Relaxed structures from a DFT study of Mo((CH3)3CNH)((CH3)3CN)(NH2) adsorbed on Mo/N-terminated β-Mo2N(001)

They can include metastable forms and reference structures, such as a clean host or a free molecule. Learned potentials proposed many of the starting structures, and made any amorphous part.

A slab (C8H21Mo109N57, net moment 0.3 μB), relaxed in rev-vdW-DF2 with the first 108 atoms held:
195
Lattice="12.7318 0 0 0 12.7318 0 0 0 27.5" pbc="T T F"
Mo 2.132 0 6
Mo 6.376 0 6
Mo 10.62 0 6
Mo 2.132 4.244 6
Mo 6.376 4.244 6
Mo 10.62 4.244 6
Mo 2.132 8.488 6
Mo 6.376 8.488 6
Mo 10.62 8.488 6
N 0.01 0 6.094
N 4.254 0 6.094
N 8.498 0 6.094
N 0.01 4.244 6.094
N 4.254 4.244 6.094
N 8.498 4.244 6.094
N 0.01 8.488 6.094
N 4.254 8.488 6.094
N 8.498 8.488 6.094
Mo 0.01 2.122 6.189
Mo 4.254 2.122 6.189
Mo 8.498 2.122 6.189
Mo 0.01 6.366 6.189
Mo 4.254 6.366 6.189
Mo 8.498 6.366 6.189
Mo 0.01 10.61 6.189
Mo 4.254 10.61 6.189
Mo 8.498 10.61 6.189
Mo 2.132 2.122 7.997
Mo 6.376 2.122 7.997
Mo 10.62 2.122 7.997
Mo 2.132 6.366 7.997
Mo 6.376 6.366 7.997
Mo 10.62 6.366 7.997
Mo 2.132 10.61 7.997
Mo 6.376 10.61 7.997
Mo 10.62 10.61 7.997
N 2.132 0 8.091
N 6.376 0 8.091
N 10.62 0 8.091
N 2.132 4.244 8.091
N 6.376 4.244 8.091
N 10.62 4.244 8.091
N 2.132 8.488 8.091
N 6.376 8.488 8.091
N 10.62 8.488 8.091
Mo 0.01 0 8.185
Mo 4.254 0 8.185
Mo 8.498 0 8.185
Mo 0.01 4.244 8.185
Mo 4.254 4.244 8.185
Mo 8.498 4.244 8.185
Mo 0.01 8.488 8.185
Mo 4.254 8.488 8.185
Mo 8.498 8.488 8.185
Mo 0.01 2.122 9.993
Mo 4.254 2.122 9.993
Mo 8.498 2.122 9.993
Mo 0.01 6.366 9.993
Mo 4.254 6.366 9.993
Mo 8.498 6.366 9.993
Mo 0.01 10.61 9.993
Mo 4.254 10.61 9.993
Mo 8.498 10.61 9.993
N 2.132 2.122 10.088
N 6.376 2.122 10.088
N 10.62 2.122 10.088
N 2.132 6.366 10.088
N 6.376 6.366 10.088
N 10.62 6.366 10.088
N 2.132 10.61 10.088
N 6.376 10.61 10.088
N 10.62 10.61 10.088
Mo 2.132 0 10.182
Mo 6.376 0 10.182
Mo 10.62 0 10.182
Mo 2.132 4.244 10.182
Mo 6.376 4.244 10.182
Mo 10.62 4.244 10.182
Mo 2.132 8.488 10.182
Mo 6.376 8.488 10.182
Mo 10.62 8.488 10.182
Mo 0.01 0 11.99
Mo 4.254 0 11.99
Mo 8.498 0 11.99
Mo 0.01 4.244 11.99
Mo 4.254 4.244 11.99
Mo 8.498 4.244 11.99
Mo 0.01 8.488 11.99
Mo 4.254 8.488 11.99
Mo 8.498 8.488 11.99
N 0.01 2.122 12.084
N 4.254 2.122 12.084
N 8.498 2.122 12.084
N 0.01 6.366 12.084
N 4.254 6.366 12.084
N 8.498 6.366 12.084
N 0.01 10.61 12.084
N 4.254 10.61 12.084
N 8.498 10.61 12.084
Mo 2.132 2.122 12.178
Mo 6.376 2.122 12.178
Mo 10.62 2.122 12.178
Mo 2.132 6.366 12.178
Mo 6.376 6.366 12.178
Mo 10.62 6.366 12.178
Mo 2.132 10.61 12.178
Mo 6.376 10.61 12.178
Mo 10.62 10.61 12.178
N 4.254 0.003 14.036
N 4.251 4.246 14.044
N 0.015 8.495 14.04
N 4.251 8.489 14.033
Mo 2.164 0.022 14.141
N 8.498 -0.001 14.053
N 0.01 4.244 14.057
Mo 2.126 4.228 14.148
Mo 6.381 4.242 14.148
N 8.496 4.245 14.057
Mo 10.621 4.242 14.143
Mo 2.151 8.49 14.102
Mo 6.347 8.49 14.135
N 8.497 8.491 14.058
N 0.018 12.726 14.056
Mo 6.355 12.726 14.1
Mo 10.628 8.492 14.162
Mo 4.296 10.61 14.242
Mo 12.674 10.609 14.24
Mo 10.611 12.722 14.159
Mo 0.031 2.117 14.26
Mo 4.247 2.135 14.253
Mo 8.482 2.123 14.26
Mo 0.022 6.375 14.261
Mo 4.258 6.367 14.254
Mo 8.486 6.369 14.261
Mo 8.508 10.611 14.255
Mo 12.697 0.001 16.047
Mo 2.131 2.124 15.981
Mo 6.388 2.119 15.955
Mo 10.62 2.129 15.963
Mo 4.259 4.271 16.028
Mo 10.612 6.349 15.969
Mo 2.131 6.357 15.952
Mo 6.391 6.359 15.964
Mo 6.343 10.617 16.024
Mo 10.598 10.615 15.962
Mo 8.532 0.013 16.057
Mo 8.495 4.246 16.055
Mo 0.016 4.257 16.051
Mo 8.509 8.486 16.059
Mo 12.695 8.492 16.062
Mo 4.306 8.573 16.145
Mo 2.13 10.59 16.118
Mo 4.245 12.666 16.144
N 6.408 0.017 16.213
N 2.111 8.413 16.2
N 2.074 0.049 16.252
N 10.614 -0.001 16.349
N 2.138 4.247 16.316
N 6.377 4.245 16.315
N 10.623 4.238 16.299
N 6.422 8.464 16.267
N 10.596 8.482 16.325
H 12.316 9.376 18.042
Mo 4.009 10.659 18.063
H 2.901 2.265 18.164
N 2.146 10.495 18.175
N 4.451 8.612 18.308
H 5.574 12.636 18.346
N 4.542 12.682 18.322
H 5.298 2.537 18.388
H 0.866 8.113 18.462
H 5.398 8.348 18.593
H 12.575 11.732 18.696
H 2.054 0.789 18.776
H 3.786 8.043 18.84
C 0.288 8.981 18.818
C 2.788 1.565 19.025
C 1.207 10.132 19.259
C 4.152 0.96 19.358
C 5.22 2.059 19.384
H 12.379 8.635 19.644
C 0.344 11.353 19.606
H 6.208 1.652 19.653
H 2.405 2.167 19.863
H 0.95 12.163 20.034
H 4.963 2.846 20.111
H 2.448 8.684 20.341
H 12.294 11.08 20.331
C 1.977 9.664 20.508
C 4.094 0.287 20.738
H 2.763 10.38 20.789
H 3.27 12.293 20.778
H 5.038 12.493 20.952
H 1.293 9.563 21.364
H 3.927 1.031 21.531

A slab (C8H21Mo109N57), relaxed in rev-vdW-DF2 with the first 108 atoms held:
195
Lattice="12.7318 0 0 0 12.7318 0 0 0 27.5" pbc="T T F"
Mo 2.132 0 6
Mo 6.376 0 6
Mo 10.62 0 6
Mo 2.132 4.244 6
Mo 6.376 4.244 6
Mo 10.62 4.244 6
Mo 2.132 8.488 6
Mo 6.376 8.488 6
Mo 10.62 8.488 6
N 0.01 0 6.094
N 4.254 0 6.094
N 8.498 0 6.094
N 0.01 4.244 6.094
N 4.254 4.244 6.094
N 8.498 4.244 6.094
N 0.01 8.488 6.094
N 4.254 8.488 6.094
N 8.498 8.488 6.094
Mo 0.01 2.122 6.189
Mo 4.254 2.122 6.189
Mo 8.498 2.122 6.189
Mo 0.01 6.366 6.189
Mo 4.254 6.366 6.189
Mo 8.498 6.366 6.189
Mo 0.01 10.61 6.189
Mo 4.254 10.61 6.189
Mo 8.498 10.61 6.189
Mo 2.132 2.122 7.997
Mo 6.376 2.122 7.997
Mo 10.62 2.122 7.997
Mo 2.132 6.366 7.997
Mo 6.376 6.366 7.997
Mo 10.62 6.366 7.997
Mo 2.132 10.61 7.997
Mo 6.376 10.61 7.997
Mo 10.62 10.61 7.997
N 2.132 0 8.091
N 6.376 0 8.091
N 10.62 0 8.091
N 2.132 4.244 8.091
N 6.376 4.244 8.091
N 10.62 4.244 8.091
N 2.132 8.488 8.091
N 6.376 8.488 8.091
N 10.62 8.488 8.091
Mo 0.01 0 8.185
Mo 4.254 0 8.185
Mo 8.498 0 8.185
Mo 0.01 4.244 8.185
Mo 4.254 4.244 8.185
Mo 8.498 4.244 8.185
Mo 0.01 8.488 8.185
Mo 4.254 8.488 8.185
Mo 8.498 8.488 8.185
Mo 0.01 2.122 9.993
Mo 4.254 2.122 9.993
Mo 8.498 2.122 9.993
Mo 0.01 6.366 9.993
Mo 4.254 6.366 9.993
Mo 8.498 6.366 9.993
Mo 0.01 10.61 9.993
Mo 4.254 10.61 9.993
Mo 8.498 10.61 9.993
N 2.132 2.122 10.088
N 6.376 2.122 10.088
N 10.62 2.122 10.088
N 2.132 6.366 10.088
N 6.376 6.366 10.088
N 10.62 6.366 10.088
N 2.132 10.61 10.088
N 6.376 10.61 10.088
N 10.62 10.61 10.088
Mo 2.132 0 10.182
Mo 6.376 0 10.182
Mo 10.62 0 10.182
Mo 2.132 4.244 10.182
Mo 6.376 4.244 10.182
Mo 10.62 4.244 10.182
Mo 2.132 8.488 10.182
Mo 6.376 8.488 10.182
Mo 10.62 8.488 10.182
Mo 0.01 0 11.99
Mo 4.254 0 11.99
Mo 8.498 0 11.99
Mo 0.01 4.244 11.99
Mo 4.254 4.244 11.99
Mo 8.498 4.244 11.99
Mo 0.01 8.488 11.99
Mo 4.254 8.488 11.99
Mo 8.498 8.488 11.99
N 0.01 2.122 12.084
N 4.254 2.122 12.084
N 8.498 2.122 12.084
N 0.01 6.366 12.084
N 4.254 6.366 12.084
N 8.498 6.366 12.084
N 0.01 10.61 12.084
N 4.254 10.61 12.084
N 8.498 10.61 12.084
Mo 2.132 2.122 12.178
Mo 6.376 2.122 12.178
Mo 10.62 2.122 12.178
Mo 2.132 6.366 12.178
Mo 6.376 6.366 12.178
Mo 10.62 6.366 12.178
Mo 2.132 10.61 12.178
Mo 6.376 10.61 12.178
Mo 10.62 10.61 12.178
N 8.493 0.009 14.034
N 4.258 4.25 14.047
N 4.255 8.495 14.041
N 0.011 0.004 14.057
N 4.25 0 14.057
N 0.018 4.237 14.05
Mo 2.151 4.24 14.104
N 8.499 4.244 14.055
Mo 6.349 4.278 14.125
N 0.009 8.49 14.055
Mo 2.126 8.494 14.139
N 8.498 8.491 14.059
Mo 10.619 8.488 14.145
Mo 6.358 12.72 14.082
Mo 10.606 0.009 14.157
Mo 4.252 2.131 14.246
Mo 8.565 2.122 14.244
Mo 10.63 4.231 14.156
Mo 6.381 8.48 14.15
Mo 2.156 12.721 14.162
Mo 12.703 2.119 14.255
Mo 0.03 6.367 14.256
Mo 4.263 6.389 14.251
Mo 8.475 6.366 14.259
Mo 0.026 10.611 14.258
Mo 4.248 10.614 14.253
Mo 8.485 10.618 14.26
Mo 10.64 2.122 15.966
Mo 8.538 4.245 16.045
Mo 2.11 6.369 15.953
Mo 6.391 6.376 15.975
Mo 10.617 6.378 15.96
Mo 4.252 8.515 16.026
Mo 2.127 10.602 15.981
Mo 6.364 10.614 15.955
Mo 10.629 10.592 15.964
Mo 12.728 12.702 16.05
Mo 4.205 0.085 16.114
Mo 2.146 2.119 16.056
Mo 6.397 2.089 16.082
Mo 12.673 4.276 16.051
Mo 0.011 8.486 16.054
Mo 8.489 8.503 16.053
Mo 8.535 12.721 16.059
Mo 4.276 4.178 16.154
N 2.071 4.282 16.195
N 6.428 4.304 16.235
N 6.387 12.675 16.176
N 2.133 8.487 16.305
N 6.368 8.503 16.319
N 10.616 8.484 16.304
N 2.097 12.683 16.305
N 10.638 12.725 16.323
N 10.603 4.244 16.355
Mo 4.408 2.271 17.921
H 8.818 0.832 18.047
N 6.247 1.944 18.173
N 2.317 1.976 18.223
H 5.775 6.427 18.198
N 3.853 4.315 18.3
H 2.827 4.418 18.336
H 7.543 12.244 18.35
H 1.968 1.056 18.501
H 3.428 6.972 18.472
H 6.447 4.836 18.732
C 8.094 0.37 18.769
H 1.797 2.683 18.761
H 8.543 3.103 18.937
C 5.812 5.68 19.026
C 7.133 1.473 19.246
C 4.388 5.229 19.355
C 3.473 6.456 19.45
H 8.713 12.721 19.595
H 2.447 6.169 19.734
C 7.973 2.65 19.768
H 6.271 6.199 19.881
H 5.696 0.022 20.001
H 7.338 3.426 20.215
H 3.848 7.174 20.195
C 6.272 0.882 20.378
H 8.69 2.305 20.529
H 5.068 3.633 20.677
C 4.379 4.489 20.704
H 5.563 1.63 20.765
H 3.368 4.114 20.929
H 6.899 0.548 21.218
H 4.69 5.153 21.525

A slab (C8H21Mo109N57), relaxed in rev-vdW-DF2 with the first 108 atoms held:
195
Lattice="12.7318 0 0 0 12.7318 0 0 0 27.5" pbc="T T F"
Mo 2.132 0 6
Mo 6.376 0 6
Mo 10.62 0 6
Mo 2.132 4.244 6
Mo 6.376 4.244 6
Mo 10.62 4.244 6
Mo 2.132 8.488 6
Mo 6.376 8.488 6
Mo 10.62 8.488 6
N 0.01 0 6.094
N 4.254 0 6.094
N 8.498 0 6.094
N 0.01 4.244 6.094
N 4.254 4.244 6.094
N 8.498 4.244 6.094
N 0.01 8.488 6.094
N 4.254 8.488 6.094
N 8.498 8.488 6.094
Mo 0.01 2.122 6.189
Mo 4.254 2.122 6.189
Mo 8.498 2.122 6.189
Mo 0.01 6.366 6.189
Mo 4.254 6.366 6.189
Mo 8.498 6.366 6.189
Mo 0.01 10.61 6.189
Mo 4.254 10.61 6.189
Mo 8.498 10.61 6.189
Mo 2.132 2.122 7.997
Mo 6.376 2.122 7.997
Mo 10.62 2.122 7.997
Mo 2.132 6.366 7.997
Mo 6.376 6.366 7.997
Mo 10.62 6.366 7.997
Mo 2.132 10.61 7.997
Mo 6.376 10.61 7.997
Mo 10.62 10.61 7.997
N 2.132 0 8.091
N 6.376 0 8.091
N 10.62 0 8.091
N 2.132 4.244 8.091
N 6.376 4.244 8.091
N 10.62 4.244 8.091
N 2.132 8.488 8.091
N 6.376 8.488 8.091
N 10.62 8.488 8.091
Mo 0.01 0 8.185
Mo 4.254 0 8.185
Mo 8.498 0 8.185
Mo 0.01 4.244 8.185
Mo 4.254 4.244 8.185
Mo 8.498 4.244 8.185
Mo 0.01 8.488 8.185
Mo 4.254 8.488 8.185
Mo 8.498 8.488 8.185
Mo 0.01 2.122 9.993
Mo 4.254 2.122 9.993
Mo 8.498 2.122 9.993
Mo 0.01 6.366 9.993
Mo 4.254 6.366 9.993
Mo 8.498 6.366 9.993
Mo 0.01 10.61 9.993
Mo 4.254 10.61 9.993
Mo 8.498 10.61 9.993
N 2.132 2.122 10.088
N 6.376 2.122 10.088
N 10.62 2.122 10.088
N 2.132 6.366 10.088
N 6.376 6.366 10.088
N 10.62 6.366 10.088
N 2.132 10.61 10.088
N 6.376 10.61 10.088
N 10.62 10.61 10.088
Mo 2.132 0 10.182
Mo 6.376 0 10.182
Mo 10.62 0 10.182
Mo 2.132 4.244 10.182
Mo 6.376 4.244 10.182
Mo 10.62 4.244 10.182
Mo 2.132 8.488 10.182
Mo 6.376 8.488 10.182
Mo 10.62 8.488 10.182
Mo 0.01 0 11.99
Mo 4.254 0 11.99
Mo 8.498 0 11.99
Mo 0.01 4.244 11.99
Mo 4.254 4.244 11.99
Mo 8.498 4.244 11.99
Mo 0.01 8.488 11.99
Mo 4.254 8.488 11.99
Mo 8.498 8.488 11.99
N 0.01 2.122 12.084
N 4.254 2.122 12.084
N 8.498 2.122 12.084
N 0.01 6.366 12.084
N 4.254 6.366 12.084
N 8.498 6.366 12.084
N 0.01 10.61 12.084
N 4.254 10.61 12.084
N 8.498 10.61 12.084
Mo 2.132 2.122 12.178
Mo 6.376 2.122 12.178
Mo 10.62 2.122 12.178
Mo 2.132 6.366 12.178
Mo 6.376 6.366 12.178
Mo 10.62 6.366 12.178
Mo 2.132 10.61 12.178
Mo 6.376 10.61 12.178
Mo 10.62 10.61 12.178
N 8.498 4.235 14.046
N 0.016 8.49 14.047
N 4.261 8.497 14.046
N 8.502 8.485 14.032
N 8.498 12.725 14.022
N 0.005 4.245 14.057
Mo 2.131 4.249 14.141
N 4.253 4.244 14.057
Mo 6.371 4.246 14.14
Mo 6.399 8.467 14.095
Mo 10.604 8.488 14.097
N 0.008 12.728 14.059
N 4.26 12.722 14.051
Mo 6.403 12.721 14.126
Mo 10.595 12.719 14.135
Mo 10.624 4.242 14.153
Mo 2.139 8.498 14.162
Mo 0.049 10.616 14.245
Mo 4.189 10.615 14.239
Mo 2.13 12.718 14.159
Mo 4.271 2.118 14.258
Mo 8.498 2.115 14.261
Mo 12.721 2.122 14.262
Mo 0.009 6.369 14.259
Mo 4.273 6.373 14.26
Mo 8.489 6.354 14.253
Mo 8.541 10.608 14.258
Mo 4.215 0.034 16.047
Mo 2.125 2.136 15.963
Mo 6.357 2.137 15.968
Mo 10.637 2.132 15.969
Mo 8.489 4.235 16.029
Mo 2.125 6.361 15.965
Mo 6.364 6.366 15.966
Mo 10.607 6.373 15.97
Mo 0.047 8.498 16.042
Mo 2.114 10.616 15.966
Mo 0.038 0.02 16.061
Mo 0.022 4.24 16.053
Mo 4.271 4.245 16.052
Mo 4.217 8.487 16.056
Mo 6.405 10.624 16.133
Mo 10.525 10.615 16.073
Mo 8.528 12.689 16.133
N 6.348 0.077 16.226
N 6.329 8.441 16.208
Mo 8.515 8.53 16.155
N 10.668 8.48 16.197
N 2.129 0.005 16.344
N 10.663 0.032 16.26
N 2.145 4.248 16.299
N 10.623 4.238 16.305
N 6.383 4.255 16.32
N 2.123 8.494 16.347
H 9.832 6.112 18.015
Mo 8.348 10.46 17.985
N 8.672 8.62 18.245
H 4.142 9.124 18.227
N 6.318 11.016 18.289
H 6.226 12.043 18.337
N 8.692 12.547 18.302
H 11.118 7.372 18.424
H 3.657 11.462 18.475
H 9.624 0.132 18.581
H 5.757 8.427 18.694
C 10.261 6.792 18.797
H 8.004 0.342 18.856
H 7.531 6.297 18.909
C 4.927 9.066 19.02
C 9.137 7.714 19.299
C 5.397 10.485 19.346
C 4.183 11.416 19.448
H 10.624 6.126 19.596
H 4.485 12.437 19.732
C 7.96 6.843 19.767
H 4.435 8.603 19.888
H 10.547 9.153 20.124
H 7.168 7.456 20.219
H 3.464 11.05 20.197
H 8.297 6.106 20.513
C 9.701 8.54 20.471
H 6.99 9.781 20.655
C 6.145 10.483 20.689
H 8.933 9.209 20.889
H 6.535 11.488 20.914
H 10.051 7.883 21.282
H 5.481 10.179 21.513

A slab (C8H21Mo109N57), relaxed in rev-vdW-DF2 with the first 108 atoms held:
195
Lattice="12.7318 0 0 0 12.7318 0 0 0 27.5" pbc="T T F"
Mo 2.132 0 6
Mo 6.376 0 6
Mo 10.62 0 6
Mo 2.132 4.244 6
Mo 6.376 4.244 6
Mo 10.62 4.244 6
Mo 2.132 8.488 6
Mo 6.376 8.488 6
Mo 10.62 8.488 6
N 0.01 0 6.094
N 4.254 0 6.094
N 8.498 0 6.094
N 0.01 4.244 6.094
N 4.254 4.244 6.094
N 8.498 4.244 6.094
N 0.01 8.488 6.094
N 4.254 8.488 6.094
N 8.498 8.488 6.094
Mo 0.01 2.122 6.189
Mo 4.254 2.122 6.189
Mo 8.498 2.122 6.189
Mo 0.01 6.366 6.189
Mo 4.254 6.366 6.189
Mo 8.498 6.366 6.189
Mo 0.01 10.61 6.189
Mo 4.254 10.61 6.189
Mo 8.498 10.61 6.189
Mo 2.132 2.122 7.997
Mo 6.376 2.122 7.997
Mo 10.62 2.122 7.997
Mo 2.132 6.366 7.997
Mo 6.376 6.366 7.997
Mo 10.62 6.366 7.997
Mo 2.132 10.61 7.997
Mo 6.376 10.61 7.997
Mo 10.62 10.61 7.997
N 2.132 0 8.091
N 6.376 0 8.091
N 10.62 0 8.091
N 2.132 4.244 8.091
N 6.376 4.244 8.091
N 10.62 4.244 8.091
N 2.132 8.488 8.091
N 6.376 8.488 8.091
N 10.62 8.488 8.091
Mo 0.01 0 8.185
Mo 4.254 0 8.185
Mo 8.498 0 8.185
Mo 0.01 4.244 8.185
Mo 4.254 4.244 8.185
Mo 8.498 4.244 8.185
Mo 0.01 8.488 8.185
Mo 4.254 8.488 8.185
Mo 8.498 8.488 8.185
Mo 0.01 2.122 9.993
Mo 4.254 2.122 9.993
Mo 8.498 2.122 9.993
Mo 0.01 6.366 9.993
Mo 4.254 6.366 9.993
Mo 8.498 6.366 9.993
Mo 0.01 10.61 9.993
Mo 4.254 10.61 9.993
Mo 8.498 10.61 9.993
N 2.132 2.122 10.088
N 6.376 2.122 10.088
N 10.62 2.122 10.088
N 2.132 6.366 10.088
N 6.376 6.366 10.088
N 10.62 6.366 10.088
N 2.132 10.61 10.088
N 6.376 10.61 10.088
N 10.62 10.61 10.088
Mo 2.132 0 10.182
Mo 6.376 0 10.182
Mo 10.62 0 10.182
Mo 2.132 4.244 10.182
Mo 6.376 4.244 10.182
Mo 10.62 4.244 10.182
Mo 2.132 8.488 10.182
Mo 6.376 8.488 10.182
Mo 10.62 8.488 10.182
Mo 0.01 0 11.99
Mo 4.254 0 11.99
Mo 8.498 0 11.99
Mo 0.01 4.244 11.99
Mo 4.254 4.244 11.99
Mo 8.498 4.244 11.99
Mo 0.01 8.488 11.99
Mo 4.254 8.488 11.99
Mo 8.498 8.488 11.99
N 0.01 2.122 12.084
N 4.254 2.122 12.084
N 8.498 2.122 12.084
N 0.01 6.366 12.084
N 4.254 6.366 12.084
N 8.498 6.366 12.084
N 0.01 10.61 12.084
N 4.254 10.61 12.084
N 8.498 10.61 12.084
Mo 2.132 2.122 12.178
Mo 6.376 2.122 12.178
Mo 10.62 2.122 12.178
Mo 2.132 6.366 12.178
Mo 6.376 6.366 12.178
Mo 10.62 6.366 12.178
Mo 2.132 10.61 12.178
Mo 6.376 10.61 12.178
Mo 10.62 10.61 12.178
N 8.502 0.006 14.046
N 8.498 4.246 14.043
N 0.004 8.495 14.048
N 8.5 8.487 14.03
N 0.006 12.726 14.047
N 4.259 0 14.059
Mo 10.599 0.016 14.104
N 0.013 4.246 14.053
Mo 2.132 4.241 14.143
N 4.258 4.243 14.057
Mo 10.625 4.247 14.13
N 4.255 8.492 14.058
Mo 6.403 8.496 14.13
Mo 10.595 8.476 14.117
Mo 6.372 4.237 14.154
Mo 2.129 8.496 14.162
Mo 0.073 10.611 14.239
Mo 8.457 10.611 14.236
Mo 2.126 12.724 14.157
Mo 6.406 12.73 14.154
Mo 4.259 2.121 14.26
Mo 8.502 2.135 14.255
Mo 12.722 2.12 14.26
Mo 4.269 6.368 14.26
Mo 8.503 6.364 14.253
Mo 12.727 6.374 14.261
Mo 4.227 10.609 14.251
Mo 0.038 0.009 16.047
Mo 2.14 2.13 15.967
Mo 6.381 2.124 15.979
Mo 10.635 2.128 15.961
Mo 8.506 4.269 16.029
Mo 2.14 6.356 15.97
Mo 6.364 6.361 15.962
Mo 10.636 6.36 15.963
Mo 2.156 10.611 15.965
Mo 6.446 10.601 16.032
Mo 4.209 0.002 16.053
Mo 12.722 4.248 16.05
Mo 4.24 4.259 16.053
Mo 0.039 8.492 16.053
Mo 4.229 8.478 16.061
Mo 8.456 8.555 16.139
Mo 10.602 10.608 16.08
N 10.635 0.068 16.215
N 10.639 8.422 16.227
Mo 8.423 12.661 16.16
N 2.125 0 16.344
N 6.299 0.007 16.271
N 2.117 4.242 16.299
N 10.613 4.247 16.31
N 6.374 4.251 16.308
N 2.135 8.485 16.334
N 6.326 8.462 16.26
H 6.068 1.655 18.101
N 10.547 10.567 18.104
Mo 8.686 10.651 18.064
H 0.325 9.426 18.207
N 8.5 0.034 18.34
N 8.295 8.59 18.308
H 7.63 2.597 18.365
H 0.197 11.838 18.448
H 9.437 0.424 18.514
H 7.352 8.291 18.577
C 6.889 1.917 18.816
H 8.97 8.038 18.847
H 5.963 11.981 18.846
H 11.788 8.319 18.886
C 12.372 9.234 19.064
C 7.569 0.644 19.345
C 11.458 10.454 19.255
C 12.299 11.734 19.355
H 11.663 12.627 19.446
H 6.373 2.46 19.623
C 6.505 12.346 19.734
H 0.284 9.073 19.944
H 6.963 11.477 20.243
H 0.246 11.693 20.222
H 9.157 1.789 20.312
H 5.769 0.052 20.427
H 10.079 9.321 20.527
C 10.639 10.269 20.545
C 8.394 1.039 20.58
H 9.924 11.098 20.675
H 8.903 0.164 21.009
H 7.75 1.473 21.358
H 11.297 10.256 21.428
